Relaxed point defects in LaCu2Ga3 (P6/mmm)

Each is one defect in a periodic cell, named by the atoms that it adds and removes. Nearby atoms may have rearranged, and its site needn't be the most stable one. Unless it was free, the lattice is the bulk crystal's, which may come from another functional.

One interstitial H atom (Cu12Ga18HLa6), relaxed in r2SCAN with the lattice free:
37
Lattice="0 0 8.1933 8.1236 4.7639 0 -8.0597 4.6533 0" pbc="T T T"
Ga -1.33 2.238 2.029
Ga 1.356 2.366 2.029
H -1.678 4.118 2.029
Ga -5.342 4.676 2.029
Ga 5.374 4.716 2.029
Ga 0.123 4.756 2.029
Ga -3.994 7.012 2.029
Ga -1.29 7.09 2.029
Ga 1.394 7.128 2.029
Ga 4.065 7.06 2.029
Cu -2.703 1.572 4.072
Cu 2.688 1.597 4.078
Cu -5.347 3.112 4.081
Cu 0.072 3.108 4.085
La -2.649 4.678 4.063
La 2.727 4.731 4.09
La 8.117 4.76 4.09
Cu 0.014 6.279 4.072
Cu -2.641 7.798 4.081
Ga -4.028 2.326 6.126
Ga -1.327 2.334 6.126
Ga 1.375 2.355 6.126
Ga -5.363 4.666 6.126
Ga 0.043 4.705 6.126
Ga 5.426 4.745 6.126
Ga -3.995 7.035 6.126
Ga -1.301 7.049 6.126
Ga 1.395 7.069 6.126
Cu -2.703 1.572 8.18
Cu 2.688 1.597 8.174
Cu -5.347 3.112 8.171
Cu 0.072 3.108 8.167
La -2.649 4.678 8.189
La 2.727 4.731 8.161
La 8.117 4.76 8.161
Cu 0.014 6.279 8.18
Cu -2.641 7.798 8.171
